Relaxed structures: I-42d AgGaS2(101) on Pm-3m BaSnO3(100)

2 cells of AgGaS2(101) on 4 of BaSnO3(100), with [010] along [011]; the film is strained by +1.7% and −1.2% in the plane and −0.5% along its normal. The learned potential PET-MAD placed the film on the substrate, for up to three pairs of terminations. DFT then relaxed up to 6 Å on each side of the interface, with the rest of the substrate held and the rest of the film rigid, and the same atoms of each slab alone.

The interface (20 Ag, 20 Ba, 20 Ga, 60 O, 40 S and 20 Sn atoms), relaxed in r2SCAN+rVV10:
180
Lattice="4.1233 4.1233 0 -8.2465 8.2465 0 0 0 57.6" pbc="T T F"
O 2.059 2.06 6.657
O -2.065 6.183 6.657
O 2.059 6.183 6.657
O -2.065 10.307 6.657
Ba -4.122 4.122 6.781
Ba 0.001 4.122 6.781
Ba -8.245 8.245 6.781
Ba -4.122 8.245 6.781
O 0 2.06 8.717
Sn 2.06 2.059 8.696
O -2.061 4.122 8.718
O 2.062 4.122 8.718
O -4.123 6.183 8.717
Sn -2.063 6.183 8.696
O 0 6.183 8.717
Sn 2.061 6.183 8.696
O -6.184 8.245 8.718
O -2.061 8.245 8.718
O -4.123 10.306 8.717
Sn -2.063 10.306 8.696
O -2.063 2.062 10.767
O 2.061 2.062 10.767
Ba -0.003 4.12 10.796
Ba 4.121 4.12 10.796
O -6.186 6.185 10.767
O -2.063 6.185 10.767
Ba -4.126 8.244 10.796
Ba -0.002 8.244 10.796
Sn -2.062 2.062 12.83
O 0 2.062 12.83
Sn 2.062 2.062 12.83
O -2.062 4.123 12.83
O 2.062 4.123 12.83
Sn -6.185 6.185 12.83
O -4.123 6.185 12.83
Sn -2.062 6.185 12.83
O 0 6.185 12.83
O -6.185 8.246 12.83
O -2.062 8.246 12.83
O -4.123 10.308 12.83
Ba 0 0 14.892
O -2.062 2.062 14.892
O 2.062 2.062 14.892
Ba -4.123 4.123 14.892
Ba 0 4.123 14.892
O -6.185 6.185 14.892
O -2.062 6.185 14.892
Ba -4.123 8.246 14.892
Sn -2.062 2.062 16.953
O 0 2.062 16.953
Sn 2.062 2.062 16.953
O -2.062 4.123 16.953
O 2.062 4.123 16.953
Sn -6.185 6.185 16.953
O -4.123 6.185 16.953
Sn -2.062 6.185 16.953
O 0 6.185 16.953
O -6.185 8.246 16.953
O -2.062 8.246 16.953
O -4.123 10.308 16.953
Ba 0 0 19.015
O -2.062 2.062 19.015
O 2.062 2.062 19.015
Ba -4.123 4.123 19.015
Ba 0 4.123 19.015
O -6.185 6.185 19.015
O -2.062 6.185 19.015
Ba -4.123 8.246 19.015
O 0 2.067 20.998
O 2.06 4.127 21.028
O -4.123 6.177 21.015
O -2.061 8.243 21.02
Sn -2.054 2.056 21.079
Sn 2.057 2.073 21.07
O -2.079 4.127 21.117
Sn -6.178 6.179 21.079
Sn -2.072 6.189 21.072
O -0.001 6.171 21.126
O -6.161 8.248 21.115
O -4.124 10.334 21.121
Ba 0.014 0.043 23.102
O -1.913 2.003 23.147
O 1.872 2.145 23.128
Ba -0.008 4.109 23.105
Ba -4.103 8.231 23.109
Ba -0.026 8.244 23.109
O -1.957 10.16 23.145
O -2.148 6.305 23.151
O -4.061 10.287 24.792
O -2.059 3.992 24.939
O -0.112 6.206 24.889
O -6.146 8.326 24.942
O 2.16 4.188 25.071
O -4.095 6.285 25.125
Sn -6.018 10.376 25.135
Sn -2.109 5.981 25.184
Sn 1.858 6.154 25.207
Sn -6.16 6.344 25.187
O 0.308 2.149 25.834
O -1.998 8.538 25.877
S -3.813 11.681 27.407
Ga 0.065 1.54 27.57
S -1.651 5.886 27.595
Ga -2.305 8.116 27.656
S 1.926 6.259 27.863
S -4.488 8.314 28.131
Ga -2.729 4.247 28.765
Ga -4.752 10.394 28.957
S 1.252 2.48 29.269
S -0.787 8.727 29.268
Ag 0.98 4.95 29.928
Ag -5.211 7.009 30.147
S -1.513 4.671 30.669
S -3.548 10.947 30.795
Ag -1.433 7.172 31.203
Ag 0.533 1.079 31.265
S 2.216 5.449 32.103
S -3.846 7.51 32.184
Ga -2.052 3.552 32.585
Ga -4.114 9.737 32.585
S -0.082 8.081 33.209
S -6.266 10.143 33.209
Ga 1.572 4.05 33.826
Ga -4.613 6.112 33.826
S -0.66 4.219 34.266
S -2.721 10.404 34.266
Ag -0.976 6.609 35.078
Ag -7.161 8.671 35.078
S 2.742 4.609 35.7
S -3.442 6.671 35.7
Ag -1.435 2.95 36.327
Ag -3.496 9.135 36.327
S 0.294 7.389 37.135
S -5.891 9.451 37.135
Ga 2.185 3.438 37.573
Ga -4 5.499 37.573
S 0.033 3.844 38.197
S -2.029 10.029 38.197
Ga -0.376 5.998 38.814
Ga -6.561 8.059 38.814
S 3.578 4.105 39.254
S -2.607 6.167 39.254
Ag -0.862 2.372 40.066
Ag -2.924 8.557 40.066
S 0.795 6.557 40.688
S -5.39 8.618 40.688
Ag 2.803 2.836 41.315
Ag -3.382 4.897 41.315
S 0.408 3.152 42.124
S -1.654 9.337 42.124
Ga 0.238 5.385 42.561
Ga -5.947 7.447 42.561
S -1.915 5.791 43.185
S -3.977 11.976 43.185
Ga -0.262 1.76 43.802
Ga -2.324 7.945 43.802
S 1.63 6.053 44.242
S -4.555 8.114 44.242
Ag -2.81 4.319 45.054
Ag -4.871 10.504 45.054
S 0.909 2.319 45.676
S -1.153 8.504 45.676
Ag 0.889 4.788 46.327
Ag -5.296 6.85 46.327
S -1.524 5.075 47.112
S -3.586 11.26 47.112
Ga 0.373 1.121 47.531
Ga -1.689 7.306 47.531
S 2.355 5.692 48.198
S -3.83 7.754 48.198
Ga -2.111 3.733 48.903
Ga -4.173 9.918 48.903
S 1.78 1.938 49.163
S -0.282 8.123 49.163
Ag 0.943 4.275 49.667
Ag -5.242 6.337 49.667
Ag -0.895 6.266 50.477
Ag -7.08 8.327 50.477
S -1.209 3.987 50.931
S -3.27 10.172 50.931

The strained slab of I-42d AgGaS2(101) alone (20 Ag, 20 Ga and 40 S atoms), relaxed in r2SCAN+rVV10:
80
Lattice="4.1233 4.1233 0 -8.2465 8.2465 0 0 0 38.4" pbc="T T F"
S -1.896 5.6 7.345
S -3.959 11.785 7.346
S 1.766 6.154 8.153
S -4.42 8.214 8.154
Ga -0.271 1.303 8.346
Ga -2.334 7.486 8.345
Ga -2.638 4.151 8.891
Ga -4.7 10.336 8.892
S 1.3 2.45 9.425
S -0.761 8.635 9.422
Ag 0.911 4.898 10.19
Ag -5.273 6.959 10.192
S -1.532 4.723 10.834
S -3.594 10.907 10.835
Ag 0.526 1.019 11.395
Ag -1.533 7.205 11.393
S 2.247 5.461 12.273
S -3.936 7.522 12.273
Ga -2.068 3.567 12.709
Ga -4.13 9.752 12.709
S -0.097 8.096 13.334
S -6.282 10.158 13.334
Ga 1.556 4.065 13.951
Ga -4.629 6.127 13.951
S -0.676 4.234 14.39
S -2.737 10.419 14.39
Ag -0.992 6.624 15.203
Ag -7.177 8.686 15.203
S 2.726 4.624 15.824
S -3.458 6.686 15.824
Ag -1.451 2.965 16.452
Ag -3.512 9.15 16.452
S 0.278 7.404 17.26
S -5.907 9.466 17.26
Ga 2.169 3.453 17.697
Ga -4.016 5.514 17.697
S 0.017 3.859 18.322
S -2.045 10.044 18.322
Ga -0.392 6.013 18.939
Ga -6.577 8.074 18.939
S 3.562 4.12 19.378
S -2.623 6.182 19.378
Ag -0.878 2.387 20.191
Ag -2.94 8.572 20.191
S 0.779 6.572 20.812
S -5.406 8.633 20.812
Ag 2.787 2.851 21.44
Ag -3.398 4.912 21.44
S 0.392 3.167 22.248
S -1.67 9.352 22.248
Ga 0.222 5.4 22.685
Ga -5.963 7.462 22.685
S -1.931 5.806 23.31
S -3.993 11.991 23.31
Ga -0.278 1.775 23.927
Ga -2.34 7.96 23.927
S 1.614 6.068 24.367
S -4.571 8.129 24.367
Ag -2.826 4.334 25.179
Ag -4.887 10.519 25.179
S 0.893 2.334 25.8
S -1.169 8.519 25.8
Ag 0.873 4.803 26.451
Ag -5.312 6.865 26.451
S -1.54 5.09 27.237
S -3.602 11.275 27.237
Ga 0.357 1.136 27.655
Ga -1.705 7.321 27.655
S 2.339 5.707 28.322
S -3.846 7.769 28.322
Ga -2.127 3.748 29.027
Ga -4.189 9.933 29.027
S 1.764 1.953 29.287
S -0.298 8.138 29.287
Ag 0.927 4.29 29.792
Ag -5.258 6.352 29.792
Ag -0.911 6.28 30.602
Ag -7.096 8.342 30.602
S -1.225 4.002 31.055
S -3.286 10.187 31.055

The interface (20 Ag, 20 Ba, 20 Ga, 60 O, 40 S and 20 Sn atoms), relaxed in r2SCAN+rVV10:
180
Lattice="4.1233 4.1233 0 -8.2465 8.2465 0 0 0 57.6" pbc="T T F"
O 2.059 2.06 6.776
O -2.065 6.183 6.776
O 2.059 6.183 6.776
O -2.065 10.307 6.776
Ba -4.122 4.122 6.9
Ba 0.001 4.122 6.9
Ba -8.245 8.245 6.9
Ba -4.122 8.245 6.9
O 0 2.06 8.836
Sn 2.06 2.059 8.815
O -2.061 4.122 8.837
O 2.062 4.122 8.837
O -4.123 6.183 8.836
Sn -2.063 6.183 8.815
O 0 6.183 8.836
Sn 2.061 6.183 8.815
O -6.184 8.245 8.837
O -2.061 8.245 8.837
O -4.123 10.306 8.836
Sn -2.063 10.306 8.815
O -2.063 2.062 10.886
O 2.061 2.062 10.886
Ba -0.003 4.12 10.915
Ba 4.121 4.12 10.915
O -6.186 6.185 10.886
O -2.063 6.185 10.886
Ba -4.126 8.244 10.915
Ba -0.002 8.244 10.915
Sn -2.062 2.062 12.949
O 0 2.062 12.949
Sn 2.062 2.062 12.949
O -2.062 4.123 12.949
O 2.062 4.123 12.949
Sn -6.185 6.185 12.949
O -4.123 6.185 12.949
Sn -2.062 6.185 12.949
O 0 6.185 12.949
O -6.185 8.246 12.949
O -2.062 8.246 12.949
O -4.123 10.308 12.949
Ba 0 0 15.011
O -2.062 2.062 15.011
O 2.062 2.062 15.011
Ba -4.123 4.123 15.011
Ba 0 4.123 15.011
O -6.185 6.185 15.011
O -2.062 6.185 15.011
Ba -4.123 8.246 15.011
Sn -2.062 2.062 17.072
O 0 2.062 17.072
Sn 2.062 2.062 17.072
O -2.062 4.123 17.072
O 2.062 4.123 17.072
Sn -6.185 6.185 17.072
O -4.123 6.185 17.072
Sn -2.062 6.185 17.072
O 0 6.185 17.072
O -6.185 8.246 17.072
O -2.062 8.246 17.072
O -4.123 10.308 17.072
Ba 0 0 19.134
O -2.062 2.062 19.134
O 2.062 2.062 19.134
Ba -4.123 4.123 19.134
Ba 0 4.123 19.134
O -6.185 6.185 19.134
O -2.062 6.185 19.134
Ba -4.123 8.246 19.134
O 0.001 2.042 21.119
O 2.051 4.126 21.112
Sn -2.054 2.054 21.185
Sn 2.05 2.071 21.168
O -2.056 4.122 21.241
O -4.126 6.179 21.176
Sn -2.066 6.186 21.212
O -2.07 8.241 21.158
O -4.128 10.315 21.223
Sn -2.059 10.296 21.203
O 0.002 6.191 21.251
O -6.179 8.244 21.251
O -1.888 1.931 23.236
O 1.944 2.233 23.204
Ba -0.029 4.151 23.226
Ba -4.096 8.201 23.242
Ba -4.121 12.345 23.206
O -2.132 6.257 23.305
Ba -0.03 8.264 23.321
O -2.044 10.201 23.286
O 0.055 6.155 25.036
O -6.207 8.299 24.968
O -2.087 4.065 25.118
Sn 2.047 2.068 25.192
O -4.183 10.171 25.173
Sn -2.059 2.059 25.256
Sn -2.03 6.111 25.391
Sn -6.236 6.248 25.352
O -4.125 6.297 25.418
O 0.011 2.106 25.546
O 2.072 4.109 25.479
O -1.946 8.27 25.539
Ag -4.24 8.304 26.839
Ag 0.506 4.049 27.255
Ag -0.81 8.49 27.54
S -1.19 5.796 27.749
S -6.637 7.174 27.716
Ag 0.529 1.163 27.89
S -1.724 2.096 28.671
S -3.407 8.196 29.119
Ga -1.899 4.338 29.299
Ga -3.767 10.388 29.373
S 2.213 2.668 29.485
S -4.091 4.652 29.828
Ga 1.801 4.757 30.392
Ga -4.51 6.802 30.514
S -0.411 4.827 30.974
S -6.682 7.116 31.117
Ag 1.353 1.405 31.541
Ag -0.758 7.25 31.685
S 2.968 5.181 32.335
S -3.217 7.242 32.335
Ag -1.209 3.521 32.962
Ag -3.271 9.706 32.962
S -3.604 3.838 33.77
S -5.666 10.023 33.77
Ga 2.41 4.009 34.208
Ga -3.775 6.071 34.208
S 0.258 4.415 34.832
S -5.927 6.477 34.832
Ga -0.151 6.569 35.45
Ga -6.336 8.631 35.45
S -0.32 0.553 35.889
S -2.382 6.738 35.889
Ag -0.637 2.943 36.701
Ag -2.698 9.128 36.701
S 1.02 7.128 37.323
S -5.165 9.19 37.323
Ag 3.028 3.407 37.95
Ag -3.157 5.469 37.95
S 0.633 3.724 38.759
S -5.552 5.785 38.759
Ga 0.463 5.957 39.196
Ga -5.722 8.018 39.196
S -1.69 6.363 39.821
S -7.875 8.425 39.821
Ga -0.037 2.332 40.438
Ga -2.098 8.517 40.438
S -2.268 2.501 40.877
S -4.33 8.686 40.877
Ag -2.584 4.891 41.689
Ag -4.646 11.076 41.689
S 1.134 2.891 42.311
S -0.927 9.076 42.311
Ag 1.08 5.355 42.938
Ag -5.105 7.416 42.938
S -1.314 5.671 43.747
S -7.499 7.733 43.747
Ga 0.577 1.719 44.184
Ga -1.485 7.904 44.184
S -1.576 2.126 44.809
S -3.637 8.31 44.809
Ga -1.984 4.279 45.426
Ga -4.046 10.464 45.426
S 1.969 2.387 45.865
S -4.215 4.449 45.865
Ag 1.649 4.784 46.727
Ag -4.536 6.845 46.727
S -0.833 4.825 47.299
S -2.894 11.01 47.299
Ag -0.694 7.274 47.967
Ag -6.879 9.336 47.967
S -1.068 1.472 48.703
S -3.13 7.657 48.703
Ga -1.413 3.722 49.237
Ga -3.475 9.907 49.237
Ga 1.918 4.019 49.791
Ga -4.267 6.081 49.791
S -3.533 3.999 49.985
S -5.595 10.184 49.985
S 0.029 4.451 50.795
S -6.155 6.513 50.795

The strained slab of I-42d AgGaS2(101) alone (20 Ag, 20 Ga and 40 S atoms), relaxed in r2SCAN+rVV10:
80
Lattice="4.1233 4.1233 0 -8.2465 8.2465 0 0 0 38.4" pbc="T T F"
S -1.552 5.118 7.349
S -3.613 11.303 7.349
Ag 0.734 5.466 7.758
Ag -5.451 7.528 7.758
Ag 0.8 1.104 8.582
Ag -1.261 7.289 8.582
S -1.542 1.909 9.111
S -3.603 8.094 9.111
Ga -1.796 4.205 9.37
Ga -3.858 10.39 9.37
S 2.221 2.484 10.073
S -3.964 4.545 10.073
Ga 1.771 4.623 10.739
Ga -4.414 6.685 10.739
S -0.457 4.786 11.159
S -6.641 6.848 11.159
Ag -0.746 7.205 11.945
Ag -6.931 9.267 11.945
S 2.966 5.164 12.597
S -3.218 7.226 12.597
Ag -1.211 3.504 13.224
Ag -3.272 9.689 13.224
S -3.605 3.821 14.032
S -5.667 10.006 14.032
Ga 2.409 3.992 14.47
Ga -3.776 6.054 14.47
S 0.257 4.398 15.094
S -5.928 6.46 15.094
Ga -0.152 6.552 15.711
Ga -6.337 8.614 15.711
S -0.322 0.536 16.151
S -2.383 6.721 16.151
Ag -0.638 2.927 16.963
Ag -2.7 9.111 16.963
S 1.019 7.112 17.585
S -5.166 9.173 17.585
Ag 3.027 3.39 18.212
Ag -3.158 5.452 18.212
S 0.632 3.707 19.02
S -5.553 5.768 19.02
Ga 0.462 5.94 19.458
Ga -5.723 8.002 19.458
S -1.691 6.346 20.082
S -7.876 8.408 20.082
Ga -0.038 2.315 20.699
Ga -2.099 8.5 20.699
S -2.269 2.484 21.139
S -4.331 8.669 21.139
Ag -2.586 4.874 21.951
Ag -4.647 11.059 21.951
S 1.133 2.874 22.573
S -0.929 9.059 22.573
Ag 1.079 5.338 23.2
Ag -5.106 7.4 23.2
S -1.316 5.654 24.009
S -7.5 7.716 24.009
Ga 0.576 1.703 24.446
Ga -1.486 7.888 24.446
S -1.577 2.109 25.07
S -3.639 8.294 25.07
Ga -1.985 4.263 25.688
Ga -4.047 10.447 25.688
S 1.968 2.37 26.127
S -4.217 4.432 26.127
Ag 1.648 4.767 26.989
Ag -4.537 6.829 26.989
S -0.834 4.809 27.561
S -2.896 10.993 27.561
Ag -0.695 7.258 28.229
Ag -6.88 9.319 28.229
S -1.069 1.455 28.965
S -3.131 7.64 28.965
Ga -1.414 3.705 29.499
Ga -3.476 9.89 29.499
Ga 1.916 4.003 30.053
Ga -4.269 6.064 30.053
S -3.534 3.982 30.247
S -5.596 10.167 30.247
S 0.028 4.434 31.057
S -6.157 6.496 31.057

The interface (20 Ag, 20 Ba, 20 Ga, 60 O, 40 S and 20 Sn atoms), relaxed in r2SCAN+rVV10:
180
Lattice="4.1233 4.1233 0 -8.2465 8.2465 0 0 0 60.48" pbc="T T F"
O -0.001 2.059 7.93
Sn 2.06 2.06 7.949
O -2.059 4.122 7.93
O 2.064 4.122 7.93
O -4.124 6.182 7.93
Sn -2.063 6.184 7.949
O -0.001 6.182 7.93
Sn 2.06 6.184 7.949
O -6.182 8.245 7.93
O -2.059 8.245 7.93
O -4.124 10.306 7.93
Sn -2.063 10.307 7.949
Ba -0.002 4.12 9.921
Ba -4.125 8.243 9.921
Ba -0.002 8.243 9.921
Ba -4.125 12.366 9.921
O 2.062 2.061 9.975
O -2.062 6.184 9.975
O 2.062 6.184 9.975
O -2.062 10.307 9.975
O 0.001 2.061 12.031
O -2.059 4.122 12.032
O 2.064 4.122 12.032
O -4.122 6.184 12.031
Sn -2.061 6.183 12.037
O 0.001 6.184 12.031
Sn 2.062 6.183 12.037
O -6.183 8.245 12.032
O -2.059 8.245 12.032
Sn -6.184 10.306 12.037
O -4.123 10.308 12.031
Sn -2.061 10.306 12.037
Ba 0 0 14.091
O -2.062 2.062 14.091
O 2.062 2.062 14.091
Ba -4.123 4.123 14.091
Ba 0 4.123 14.091
O -6.185 6.185 14.091
O -2.062 6.185 14.091
Ba -4.123 8.246 14.091
Sn -2.062 2.062 16.153
O 0 2.062 16.153
Sn 2.062 2.062 16.153
O -2.062 4.123 16.153
O 2.062 4.123 16.153
Sn -6.185 6.185 16.153
O -4.123 6.185 16.153
Sn -2.062 6.185 16.153
O 0 6.185 16.153
O -6.185 8.246 16.153
O -2.062 8.246 16.153
O -4.123 10.308 16.153
Ba 0 0 18.215
O -2.062 2.062 18.215
O 2.062 2.062 18.215
Ba -4.123 4.123 18.215
Ba 0 4.123 18.215
O -6.185 6.185 18.215
O -2.062 6.185 18.215
Ba -4.123 8.246 18.215
Sn -2.062 2.062 20.276
O 0 2.062 20.276
Sn 2.062 2.062 20.276
O -2.062 4.123 20.276
O 2.062 4.123 20.276
Sn -6.185 6.185 20.276
O -4.123 6.185 20.276
Sn -2.062 6.185 20.276
O 0 6.185 20.276
O -6.185 8.246 20.276
O -2.062 8.246 20.276
O -4.123 10.308 20.276
Ba 0.001 0.002 22.321
Ba -4.125 4.125 22.334
Ba -0.018 4.145 22.332
O -2.051 6.167 22.305
Ba -4.102 8.228 22.332
O -6.169 10.273 22.324
O -2.006 2.017 22.354
O -6.26 6.28 22.369
O -2.05 4.122 24.322
O -4.131 6.199 24.291
O 0 6.191 24.341
O -2.069 8.244 24.262
Sn -6.174 10.317 24.344
Sn -2.059 2.064 24.421
O 2.049 4.085 24.442
Sn -6.182 6.188 24.449
Sn -2.07 6.186 24.371
O 0.062 2.047 24.491
O -4.169 10.357 24.543
O -6.165 8.311 24.618
Ba -0.009 8.23 26.347
O -2.052 2.084 26.404
Ba -0.087 4.213 26.445
O -2.111 6.193 26.382
O -1.989 10.109 26.418
Ba -0.069 0.069 26.504
Ba -3.959 8.156 26.466
O 2.081 2.517 27.156
Ga 1.891 2.121 28.918
S -6.053 8.124 28.868
S 0.285 6.221 29.095
S -0.299 2.622 29.564
S -2.352 8.752 29.739
Ga -0.298 8.041 30.165
Ga -2.777 10.916 30.424
Ga -0.558 4.641 30.485
S -5.026 11.17 30.675
S -2.789 5.156 31.003
Ag -1.006 1.215 31.553
Ag -3.408 7.61 31.739
S 0.597 5.211 32.375
S -5.799 7.337 32.353
Ag 0.507 7.724 32.842
Ag -5.656 9.896 32.767
S 0.145 1.819 33.747
S -1.899 8.003 33.759
Ga -0.051 4.045 34.195
Ga -2.113 10.23 34.195
S -2.204 4.451 34.82
S -4.266 10.636 34.82
Ga 3.572 4.543 35.437
Ga -2.612 6.605 35.437
S 1.341 4.712 35.876
S -4.844 6.774 35.876
Ag 1.025 7.103 36.689
Ag -5.16 9.164 36.689
S 0.62 0.979 37.31
S -1.442 7.164 37.31
Ag 0.566 3.443 37.938
Ag -1.496 9.628 37.938
S -1.829 3.76 38.746
S -3.89 9.944 38.746
Ga -1.999 5.993 39.183
Ga -4.061 12.178 39.183
S 2.033 4.337 39.808
S -4.152 6.399 39.808
Ga 1.625 6.491 40.425
Ga -4.56 8.553 40.425
S -0.607 6.66 40.864
S -6.791 8.722 40.864
Ag 1.139 2.865 41.677
Ag -0.923 9.05 41.677
S -1.328 2.927 42.298
S -3.389 9.112 42.298
Ag -1.382 5.391 42.926
Ag -3.443 11.575 42.926
S 2.409 3.645 43.734
S -3.776 5.707 43.734
Ga 2.238 5.878 44.172
Ga -3.947 7.94 44.172
S 0.086 6.285 44.796
S -6.099 8.346 44.796
Ga 1.739 2.254 45.413
Ga -0.323 8.438 45.413
S -0.492 2.423 45.853
S -2.554 8.608 45.853
Ag -0.809 4.813 46.665
Ag -2.871 10.998 46.665
S -3.275 4.874 47.286
S -5.337 11.059 47.286
Ag 2.889 5.281 47.938
Ag -3.296 7.343 47.938
S 0.476 5.569 48.723
S -5.708 7.63 48.723
Ga 0.312 7.799 49.142
Ga -5.873 9.861 49.142
S 0.232 2.062 49.808
S -1.829 8.247 49.808
Ga -0.11 4.226 50.513
Ga -2.172 10.411 50.513
S -2.404 4.493 50.773
S -4.466 10.678 50.773
Ag 2.944 4.768 51.278
Ag -3.241 6.83 51.278
Ag 1.106 6.759 52.088
Ag -5.079 8.821 52.088
S 0.792 4.48 52.541
S -5.393 6.542 52.541
